Relaxed surfaces of Ba2Ga12La5Sr (Pmm2)

Miller indices refer to the conventional cell with roughly a = 4.5 Å, b = 4.3 Å, c = 27.8 Å. A slab's termination, or an adsorbate's site, needn't be the most stable one. Unless it was free, the lattice is the bulk crystal's, which may come from another functional.

A (001) slab (2 Ba, 12 Ga, 5 La and 1 Sr atoms), relaxed in r2SCAN+rVV10 with the first 12 atoms held:
20
Lattice="4.2962 0 0 0 4.5059 0 0 0 40.8379" pbc="T T F"
Ga 2.148 2.253 12.992
Ga 0 2.253 14.25
La 2.148 0 15.441
Ga 0 2.253 16.721
Ga 2.148 2.253 18.001
Ba 0 0 19.341
La 2.148 2.253 22.202
Ga 0 0 22.985
Ga 2.148 0 24.398
La 0 2.253 25.591
Ga 2.148 0 26.87
Ga 0 0 28.101
Ba 2.148 0 7.89
Ga 0 2.253 9.255
Ga 2.148 2.253 10.523
La 0 0 11.798
La 2.148 2.253 29.344
Ga 0 0 30.576
Ga 2.148 0 31.896
Sr 0 2.253 32.974

A (113) slab (8 Ba, 48 Ga, 20 La and 4 Sr atoms), relaxed in r2SCAN+rVV10 with the first 40 atoms held:
80
Lattice="6.2258 0 0 2.6681 29.4346 0 0 0 26.3032" pbc="T T F"
Ga 7.412 14.291 10.849
Ga 8.746 29.033 10.857
Ga 5.929 10.163 11.109
Ga 7.263 24.983 11.143
Sr 4.299 15.243 11.167
Ba 2.965 0.869 11.282
Ga 4.447 6.159 11.41
Ga 5.781 20.956 11.437
La 2.816 11.351 11.506
La 4.15 26.112 11.521
La 1.334 7.29 11.788
La 2.668 22.16 11.839
Ga 5.929 12.509 11.893
Ga 7.263 27.326 11.926
Ba 7.412 17.974 12.08
La 6.078 3.582 12.189
Ga 4.447 8.503 12.194
Ga 5.781 23.297 12.219
Ga 2.965 4.326 12.437
Ga 4.299 19.247 12.505
Ga 4.447 13.306 13.798
Ga 5.781 28.047 13.806
Ga 2.965 9.178 14.058
Sr 1.334 14.258 14.116
Ga 4.299 23.997 14.092
Ba 2.668 29.318 14.231
Ga 1.482 5.173 14.359
Ga 2.816 19.97 14.386
La 6.078 10.366 14.455
La 7.412 25.127 14.47
La 4.595 6.305 14.737
Ga 2.965 11.523 14.842
La 5.929 21.175 14.788
Ga 4.299 26.34 14.875
Ba 4.447 16.989 15.029
La 3.113 2.597 15.138
Ga 1.482 7.518 15.143
Ga 2.816 22.312 15.168
Ga 6.226 3.34 15.386
Ga 7.56 18.262 15.454
Ba 6.12 1.773 8
Ga 4.397 15.153 8.09
Ga 3.095 0.535 8.183
Sr 7.438 16.147 8.166
Ga 3.024 10.996 8.39
Ga 4.322 25.867 8.398
Ga 1.416 7.007 8.619
La 5.89 12.287 8.615
Ga 2.697 21.9 8.636
La 7.207 27.092 8.622
La 4.361 8.221 8.888
Ga 2.775 13.422 8.9
Ba 4.257 19.027 8.9
La 5.693 23.08 8.909
Ga 4.094 28.268 8.957
Ga 1.26 9.421 9.246
La 2.868 4.441 9.279
Ga 2.576 24.286 9.258
Ga 6.037 5.247 9.54
Ga 7.381 20.171 9.555
Ga 1.436 12.36 16.789
Ga 2.724 27.16 16.772
Ga 6.172 8.189 17.003
Sr 4.521 13.303 17.138
Ga 7.512 23.014 17.053
Ga 4.695 4.211 17.342
Ga 5.993 19.043 17.349
La 3.086 9.397 17.361
La 4.4 24.225 17.392
Ba 5.843 28.263 17.474
La 1.596 5.318 17.638
Ga 6.115 10.594 17.624
La 2.873 20.221 17.698
Ga 7.423 25.402 17.66
Ga 4.461 6.617 17.901
Ga 5.753 21.445 17.913
La 6.3 1.65 17.978
Ga 3.079 2.35 18.132
Ga 4.311 17.383 18.146
Ba 7.528 16.084 18.242

A (112) slab (8 Ba, 48 Ga, 20 La and 4 Sr atoms), relaxed in r2SCAN+rVV10 with the first 32 atoms held:
80
Lattice="6.2258 0 0 -0.2965 28.6016 0 0 0 28.3508" pbc="T T F"
La 3.113 2.673 11.848
La 4.447 24.337 11.896
Ga 0 3.438 12.019
Ga 1.334 25.586 12.174
Ga -0.148 19.2 12.344
Ga 1.482 12.51 12.447
La 2.965 20.44 12.62
Sr 4.595 13.49 12.665
Ga -0.148 21.609 12.881
Ga 0 8.431 13.131
Ba 1.482 16.301 13.291
La 3.113 9.654 13.403
Ga 4.595 17.61 13.583
Ga 0 10.845 13.669
Ga 4.743 4.479 13.843
Ga -0.148 26.498 13.97
La 1.631 5.643 14.103
Ba 2.965 27.806 14.261
Ga 4.743 6.892 14.381
Ga 4.595 22.499 14.672
La 0.148 1.997 14.883
La 1.482 23.661 14.931
Ga 3.261 2.762 15.054
Ga 4.595 24.91 15.209
Ga 3.113 18.524 15.379
Ga 4.743 11.834 15.482
Sr 1.631 12.814 15.7
La 0 19.764 15.655
Ga 3.113 20.933 15.916
Ga 3.261 7.755 16.166
Ba 4.743 15.625 16.326
La 0.148 8.978 16.438
Ba 3.385 0.477 7.791
Ga 0.093 28.01 8.483
Ga 4.579 23.853 8.786
La 1.235 25.041 8.931
La 0.096 3.092 8.981
Ga 3.327 3.867 9.115
Ga 4.425 26.299 9.167
Ga 2.963 19.886 9.446
Ga 4.691 13.121 9.61
Sr 1.504 14.108 9.587
La 5.963 21.095 9.604
Ga 2.88 22.32 9.85
Ba 4.54 17.052 10.006
Ga 3.325 9.027 10.316
La -0.051 10.329 10.405
Ga 1.433 18.247 10.534
Ga 3.07 11.479 10.604
Ga 2.43 27.432 10.6
Ga 1.612 5.118 10.832
La 4.625 6.27 11.038
Ga 1.553 7.554 11.345
Ba 5.647 28.54 11.479
Ga 1.316 23.185 11.622
Ga 3.271 10.173 16.722
Ga 1.78 3.787 16.873
Ga 1.789 16.843 16.884
La 4.924 5.009 17.005
Ga 3.053 25.924 17.034
Ga 1.807 6.22 17.425
Ba -0.054 27.072 17.618
Ga 1.579 21.825 17.704
La 3.411 1.261 17.842
La 4.698 23.063 17.931
Ga 0.217 2.104 18.009
Ga 1.506 24.257 18.064
Ga 0.038 17.914 18.469
Ga 1.729 11.221 18.555
La 3.179 19.133 18.667
Ga -0.168 20.356 18.749
Sr 4.81 12.18 18.8
Ga 0.251 7.08 19.198
La 3.407 8.291 19.425
Ga 4.534 16.315 19.368
Ga 0.211 9.532 19.555
Ga 4.806 3.128 19.713
Ba 1.542 15.047 19.702
La 1.824 4.318 20.02
Ga 4.758 5.548 20.175

A (110) slab (8 Ba, 48 Ga, 20 La and 4 Sr atoms), relaxed in r2SCAN+rVV10 with the first 40 atoms held:
80
Lattice="6.2258 0 0 0 27.9174 0 0 0 29.7922" pbc="T T F"
Ga 4.743 4.935 12.564
La 1.631 6.128 12.564
Ga 4.743 7.407 12.564
Ga 4.743 12.47 12.564
Sr 1.631 13.474 12.564
Ba 4.743 16.354 12.564
Ga 1.631 17.696 12.564
Ga 1.631 22.704 12.564
La 4.743 23.895 12.564
Ga 1.631 25.174 12.564
La 0.148 2.738 14.119
Ga 3.261 3.522 14.119
Ga 3.261 8.638 14.119
La 0.148 9.89 14.119
Ga 3.261 11.111 14.119
Ga 0.148 18.978 14.119
La 3.261 20.248 14.119
Ga 0.148 21.446 14.119
Ga 0.148 26.455 14.119
Ba 3.261 27.795 14.119
Ga 1.779 4.935 15.673
La 4.892 6.128 15.673
Ga 1.779 7.407 15.673
Ga 1.779 12.47 15.673
Sr 4.892 13.474 15.673
Ba 1.779 16.354 15.673
Ga 4.892 17.696 15.673
Ga 4.892 22.704 15.673
La 1.779 23.895 15.673
Ga 4.892 25.174 15.673
La 3.409 2.738 17.228
Ga 0.297 3.522 17.228
Ga 0.297 8.638 17.228
La 3.409 9.89 17.228
Ga 0.297 11.111 17.228
Ga 3.409 18.978 17.228
La 0.297 20.248 17.228
Ga 3.409 21.446 17.228
Ga 3.409 26.455 17.228
Ba 0.297 27.795 17.228
Ba 3.447 27.619 7.533
La 0.166 2.529 8.17
Ga 3.444 3.35 8.189
Ga 0.45 26.75 8.475
Ga 1.663 4.89 9.47
La 4.686 6.071 9.472
La 1.542 23.932 9.519
Ga 4.738 25.217 9.486
Ga 1.815 7.366 9.648
Ga 4.879 22.744 9.635
Ga 2.706 26.648 10.627
Ga 6.21 3.562 11.031
Ga 0.067 8.585 10.986
La 3.122 9.874 11.049
La 0.019 20.218 11.026
Ga 3.174 21.474 11.003
La 3.054 2.599 11.084
Ga 0.062 11.064 11.186
Ga 3.248 19.003 11.194
Ba 5.9 27.904 11.263
Ga 4.885 4.936 18.623
Ba 5.218 16.249 18.626
Ga 1.781 25.158 18.591
La 1.894 6.128 18.736
Sr 2.008 13.573 18.741
Ga 4.95 7.404 18.766
Ga 1.851 22.692 18.774
La 5.007 23.958 18.756
Ga 5.163 12.469 18.931
Ga 2.231 17.598 19.135
Ga 3.187 8.632 20.109
Ga 0.12 21.454 20.139
La 0.314 9.862 20.291
Ga 0.259 18.988 20.308
La 3.457 20.291 20.283
Ga 3.361 11.094 20.36
Ga 4.561 17.566 21.399
Ga 1.563 12.503 21.594
Sr 4.766 13.497 21.9
Ba 1.572 16.541 22.177

A (112) slab (8 Ba, 48 Ga, 20 La and 4 Sr atoms), relaxed in r2SCAN+rVV10 with the first 30 atoms held:
80
Lattice="6.2258 0 0 -0.2965 28.6016 0 0 0 27.7652" pbc="T T F"
Ga 4.299 23.851 11.763
La 6.078 3.349 11.975
La 1.186 25.014 12.022
Ga 2.965 4.114 12.145
Ga 4.299 26.262 12.301
Ga 2.816 19.876 12.471
Ga 4.447 13.186 12.573
La 5.929 21.116 12.747
Sr 1.334 14.166 12.792
Ga 2.816 22.285 13.007
Ga 2.965 9.107 13.258
Ba 4.447 16.977 13.418
La 6.078 10.33 13.53
Ga 1.334 18.286 13.709
Ga 2.965 11.521 13.795
Ga 1.482 5.155 13.97
Ga 2.816 27.174 14.096
La 4.595 6.319 14.229
Ba 5.929 28.482 14.388
Ga 1.482 7.568 14.507
Ga 1.334 23.175 14.798
La 3.113 2.673 15.01
La 4.447 24.337 15.057
Ga 0 3.438 15.18
Ga 1.334 25.586 15.336
Ga -0.148 19.2 15.506
Ga 1.482 12.51 15.608
Sr 4.595 13.49 15.827
La 2.965 20.44 15.782
Ga -0.148 21.609 16.042
Ba 0.037 1.159 7.913
Ga 1.511 6.342 8.098
La 4.452 7.59 8.297
Ga 3.274 0.048 8.561
Ga 1.535 8.747 8.667
Ga 1.318 24.511 8.923
La 2.935 3.843 9.029
La 4.197 25.705 9.06
Ga 6.096 4.707 9.167
Ga 1.13 26.957 9.255
Ga 5.917 20.55 9.582
Ga 1.353 13.862 9.732
Sr 4.412 14.832 9.712
La 2.698 21.757 9.733
Ga 5.839 22.984 9.976
Ba 1.256 17.717 10.142
Ga 6.054 9.729 10.268
La 2.829 10.982 10.482
Ga 5.977 12.177 10.733
Ga 4.379 18.91 10.655
Ga 5.409 28.1 10.723
Ga 4.494 5.801 10.932
La 1.345 6.955 11.323
Ga 4.468 8.24 11.484
Ba 2.71 0.602 11.583
Ga 0.017 8.425 16.313
Ba 1.621 16.243 16.287
La 3.123 9.689 16.439
Ga 0.009 10.865 16.866
Ga 4.717 4.476 17.007
Ga 4.882 17.439 17.042
La 1.675 5.63 17.247
Ga -0.202 26.598 17.16
Ga 4.685 6.908 17.537
Ba 2.913 27.749 17.733
Ga 4.551 22.496 17.831
La 0.132 1.97 17.929
Ga 3.192 2.649 18.011
La 1.458 23.725 18.058
Ga 4.486 24.931 18.199
Ga 3.03 18.554 18.558
Ga 4.682 11.913 18.701
La -0.051 19.786 18.764
Sr 1.529 12.911 18.895
Ga 2.822 20.999 18.879
Ga 2.917 7.824 19.094
Ga 1.233 16.914 19.323
La 0.067 9.037 19.476
Ga 3.121 10.222 19.64
Ba 4.477 15.713 19.823

A (111) slab (8 Ba, 48 Ga, 20 La and 4 Sr atoms), relaxed in r2SCAN+rVV10 with the first 34 atoms held:
80
Lattice="6.2258 0 0 2.9646 28.09 0 0 0 29.5528" pbc="T T F"
La 3.113 9.83 12.247
La 7.708 23.92 12.252
Ga 6.226 11.042 12.382
Ga 4.595 25.192 12.394
Ga 4.743 4.733 13.244
Ga 3.113 18.861 13.253
La 1.631 5.918 13.376
La 6.226 20.124 13.393
Ga 4.743 7.189 13.517
Ga 3.113 21.315 13.526
Ga 4.743 12.222 14.078
Ga 3.113 26.292 14.081
Sr 1.631 13.22 14.189
Ba 6.226 27.624 14.229
La 6.374 2.377 14.546
Ba 4.743 16.081 14.508
Ga 3.261 3.156 14.632
Ga 7.856 17.415 14.656
Ga 3.261 8.241 15.199
Ga 7.856 22.393 15.21
La 6.374 9.485 15.337
La 4.743 23.576 15.342
Ga 3.261 10.698 15.472
Ga 7.856 24.848 15.484
Ga 1.779 4.388 16.334
Ga 6.374 18.517 16.343
La 4.892 5.574 16.466
La 3.261 19.779 16.484
Ga 1.779 6.845 16.607
Ga 6.374 20.97 16.616
Ga 1.779 11.877 17.168
Ga 6.374 25.948 17.171
Sr 4.892 12.875 17.279
Ba 3.261 27.28 17.319
Ba 3.43 0.096 7.664
Ga 3.401 27.215 8.496
La 6.376 2.826 8.607
Ga 3.421 3.643 8.714
Ga 7.846 23.108 9.212
La 4.505 24.301 9.229
Ga 7.696 25.579 9.334
Ga 1.651 5.025 10.16
La 4.678 6.199 10.283
Ga 6.207 19.233 10.301
La 2.99 20.45 10.326
Ga 6.145 21.697 10.442
Ga 1.809 7.461 10.597
Ga 5.666 26.875 10.633
Sr 4.68 13.555 11.044
Ga 1.62 12.583 11.181
Ba 7.766 16.471 11.17
Ba 8.861 28.041 11.402
La 3.055 2.578 11.513
Ga 4.664 17.717 11.542
Ga 6.209 3.535 11.566
Ga 6.325 8.543 12.141
Ga 4.579 22.743 12.107
Ba 1.92 15.658 17.439
La 3.407 1.969 17.607
Ga 6.449 2.815 17.649
Ga 5.182 16.927 18.068
Ga 6.554 7.899 18.316
La 3.43 9.145 18.292
Ga 4.844 22.038 18.309
La 7.977 23.292 18.41
Ga 4.751 24.505 18.373
Ga 6.536 10.386 18.59
Ga 4.865 4.035 19.233
Ga 3.308 18.193 19.443
La 1.894 5.245 19.508
La 6.46 19.451 19.519
Ga 3.116 20.658 19.503
Ga 4.972 6.48 19.674
Ga 4.938 11.584 20.292
Sr 1.799 12.623 20.4
Ga 7.722 16.649 20.379
Ba 4.74 15.52 21.018
Ga 3.208 7.573 21.112
La 6.551 8.83 21.363
Ga 3.357 10.024 21.429

A (111) slab (8 Ba, 48 Ga, 20 La and 4 Sr atoms), relaxed in r2SCAN+rVV10 with the first 29 atoms held:
80
Lattice="6.2258 0 0 2.9646 28.09 0 0 0 27.6095" pbc="T T F"
La 3.113 2.721 11.458
Ga 6.226 3.5 11.545
Ga 4.595 17.759 11.569
Ga 6.226 8.585 12.111
Ga 4.595 22.737 12.123
La 3.113 9.83 12.25
La 7.708 23.92 12.255
Ga 6.226 11.042 12.385
Ga 4.595 25.192 12.397
Ga 4.743 4.733 13.246
Ga 3.113 18.861 13.256
La 1.631 5.918 13.378
La 6.226 20.124 13.396
Ga 4.743 7.189 13.52
Ga 3.113 21.315 13.529
Ga 4.743 12.222 14.081
Ga 3.113 26.292 14.083
Sr 1.631 13.22 14.192
Ba 6.226 27.624 14.232
La 6.374 2.377 14.548
Ba 4.743 16.081 14.51
Ga 3.261 3.156 14.635
Ga 7.856 17.415 14.659
Ga 3.261 8.241 15.201
Ga 7.856 22.393 15.213
La 6.374 9.485 15.34
La 4.743 23.576 15.345
Ga 3.261 10.698 15.475
Ga 7.856 24.848 15.487
Ba 3.376 0.104 7.644
Sr 1.605 13.866 7.954
Ba 4.709 16.903 8.146
Ga 4.798 12.927 8.174
Ga 3.345 27.223 8.45
La 6.322 2.82 8.566
Ga 3.323 3.614 8.61
Ga 7.923 18.025 8.754
Ga 3.327 8.897 9.244
La 6.179 10.185 9.192
Ga 7.844 23.129 9.193
La 4.496 24.314 9.231
Ga 3.108 11.37 9.278
Ga 7.681 25.592 9.323
Ga 1.609 5.048 10.18
Ga 6.181 19.203 10.203
La 4.622 6.214 10.265
La 3.011 20.476 10.291
Ga 1.563 7.527 10.434
Ga 6.19 21.677 10.477
Ga 5.685 26.871 10.623
Ga 1.393 12.588 10.873
Sr 4.574 13.642 11.172
Ba 8.904 28.045 11.386
Ba 7.724 16.366 11.45
Ga 1.784 4.368 16.335
La 4.932 5.601 16.332
La 3.32 19.767 16.369
Ga 6.474 18.439 16.453
Ga 1.818 6.846 16.621
Ga 6.438 20.938 16.653
Ga 1.796 11.926 17.208
Ga 6.338 26.038 17.192
Sr 4.894 12.91 17.359
La 3.42 1.967 17.572
Ga 6.453 2.815 17.645
Ba 3.224 27.253 17.65
Ga 4.874 16.959 17.789
Ba 1.785 15.676 17.937
Ga 6.499 7.885 18.299
Ga 4.865 22.025 18.283
La 3.43 9.12 18.381
Ga 6.49 10.355 18.37
La 7.991 23.267 18.393
Ga 4.805 24.488 18.382
Ga 4.819 4.019 19.227
Ga 3.34 18.278 19.231
La 1.838 5.233 19.408
Ga 4.769 6.472 19.425
La 6.458 19.454 19.47
Ga 3.119 20.704 19.503

A (100) slab (6 Ba, 36 Ga, 15 La and 3 Sr atoms), relaxed in r2SCAN+rVV10 with the first 20 atoms held:
60
Lattice="4.2962 0 0 0 27.9174 0 0 0 27.0648" pbc="T T F"
Ba 0 0.122 12.406
La 2.148 4.022 12.406
La 0 7.669 12.406
Ba 2.148 11.563 12.406
Ga 2.148 15.447 12.406
Ga 0 16.807 12.406
Ga 0 19.28 12.406
Ga 2.148 20.511 12.406
Ga 2.148 22.982 12.406
Ga 0 24.395 12.406
Ga 2.148 1.463 14.659
Ga 0 2.743 14.659
Ga 0 5.213 14.659
Ga 2.148 6.471 14.659
Ga 2.148 8.94 14.659
Ga 0 10.222 14.659
Sr 0 14.443 14.659
La 2.148 18.027 14.659
La 0 21.789 14.659
La 2.148 25.179 14.659
Ba 0 0.083 7.696
Ba 2.148 11.665 7.73
La 2.148 4.081 8.114
La 0 7.605 8.114
Ga 2.148 20.553 8.239
Ga 2.148 15.264 8.304
Ga 0 16.623 8.256
Ga 0 19.245 8.261
Ga 2.148 23.13 8.321
Ga 0 24.52 8.389
Ga 0 10.319 9.841
Ga 2.148 1.358 9.852
Ga 0 2.689 10.018
Ga 2.148 6.497 10.139
Ga 2.148 8.998 10.052
La 2.148 18.013 10.126
Ga 0 5.189 10.166
La 0 21.798 10.161
Sr 0 14.22 10.269
La 2.148 25.439 10.264
Ba 0 27.887 16.743
Ba 2.148 11.666 16.809
Ga 0 19.248 16.927
Ga 2.148 23.013 16.942
La 2.148 3.911 16.957
La 0 7.723 16.958
Ga 2.148 20.509 16.985
Ga 0 24.427 17.003
Ga 2.148 15.349 17.082
Ga 0 16.741 17.076
Ga 0 2.511 18.814
Ga 0 5.142 18.821
Ga 2.148 6.469 18.81
Ga 2.148 1.122 18.868
Ga 2.148 9.081 18.856
Ga 0 10.46 18.894
La 2.148 18.027 18.922
La 0 21.839 18.943
La 2.148 25.365 19.028
Sr 0 14.149 19.196

A (101) slab (6 Ba, 36 Ga, 15 La and 3 Sr atoms), relaxed in r2SCAN+rVV10 with the first 20 atoms held:
60
Lattice="4.2962 0 0 0 28.2787 0 0 0 28.5813" pbc="T T F"
Sr 0 14.617 12.348
Ba 0 0.121 12.406
Ga 0 10.45 13.021
Ga 0 24.802 12.987
Ga 2.148 9.185 13.225
Ga 2.148 23.407 13.212
Ga 2.148 6.747 13.619
Ga 2.148 20.967 13.606
Ga 0 5.506 13.819
Ga 0 19.751 13.802
Ga 0 3.067 14.213
Ga 0 17.31 14.196
Ga 2.148 1.803 14.417
Ga 2.148 15.968 14.413
Ba 2.148 12.134 15.031
La 2.148 25.934 15.086
La 0 22.588 15.626
La 0 8.289 15.652
La 2.148 4.689 16.233
La 2.148 18.874 16.226
Ba 0 27.659 7.872
Sr 0 13.632 8.07
Ga 0 10.026 8.787
Ga 2.148 8.661 9.026
Ga 0 24.296 8.997
Ga 2.148 22.899 9.165
Ga 2.148 6.104 9.501
Ga 2.148 20.346 9.479
Ga 0 19.086 9.648
Ga 0 4.831 9.678
Ga 0 16.527 9.725
Ga 2.148 0.937 9.834
Ga 0 2.264 9.786
Ga 2.148 15.183 9.838
Ba 2.148 11.507 10.677
La 2.148 25.482 10.708
La 0 7.63 11.155
La 0 21.879 11.196
La 2.148 3.842 11.727
La 2.148 18.093 11.701
Sr 0 15.276 16.786
Ba 0 0.809 16.863
Ga 0 25.571 17.504
Ga 2.148 24.147 17.653
Ga 2.148 10.02 17.757
Ga 0 11.354 17.772
Ga 2.148 7.557 18.123
Ga 0 6.231 18.191
Ga 0 20.417 18.166
Ga 2.148 21.71 18.155
Ga 2.148 16.599 18.725
Ga 2.148 2.453 18.77
Ga 0 3.753 18.911
Ga 0 17.92 18.89
La 2.148 26.663 19.432
Ba 2.148 12.979 19.662
La 0 8.957 19.921
La 0 23.33 19.877
La 2.148 19.562 20.343
La 2.148 5.457 20.383

A (102) slab (6 Ba, 36 Ga, 15 La and 3 Sr atoms), relaxed in r2SCAN+rVV10 with the first 22 atoms held:
60
Lattice="4.2962 0 0 0 29.3359 0 0 0 28.7314" pbc="T T F"
La 2.148 24.654 12.188
La 2.148 2.444 12.255
Ga 0 9.035 12.495
Ga 0 15.994 12.616
Ga 2.148 7.815 12.889
Ga 2.148 14.7 13.034
La 0 21.428 13.229
Ba 0 28.068 13.453
Ga 2.148 5.466 13.647
Ga 0 4.269 14.033
Ba 2.148 11.004 14.227
La 2.148 17.847 14.385
Ga 0 24.6 14.573
Ga 0 1.918 14.792
Ga 2.148 23.255 15.007
Ga 2.148 0.7 15.186
La 0 7.299 15.423
Sr 0 14.437 15.486
Ga 2.148 20.903 15.766
Ga 0 19.732 16.144
La 2.148 3.828 16.543
La 2.148 26.038 16.476
La 2.148 23.089 7.984
Ga 0 7.638 8.424
Ga 0 14.641 8.777
Ga 2.148 6.552 8.892
Ba 0 26.737 8.972
Ga 2.148 13.463 9.128
La 0 20.18 9.12
Ga 2.148 4.136 9.642
Ba 2.148 9.817 9.609
Ga 0 2.92 9.99
La 2.148 16.487 10.203
Ga 0 23.251 10.211
Ga 0 0.477 10.608
Ga 2.148 21.89 10.77
Ga 2.148 28.521 10.817
La 0 5.909 11.157
Sr 0 12.928 11.419
Ga 2.148 19.496 11.41
Ga 0 18.36 11.906
Ga 0 17.304 16.856
Ga 0 10.674 17.016
Ga 2.148 9.355 17.207
Ga 2.148 16.005 17.543
La 0 22.715 17.544
Ba 0 0.07 18.007
Ga 2.148 7.001 17.971
Ga 0 5.717 18.194
La 2.148 19.187 18.48
Ga 0 25.783 18.55
Ba 2.148 12.546 18.701
Ga 2.148 24.443 19.025
Ga 2.148 2.283 19.276
Ga 0 3.494 19.42
La 0 8.671 19.518
Ga 2.148 21.96 19.751
Sr 0 16.536 20.032
Ga 0 20.569 20.07
La 2.148 5.363 20.569
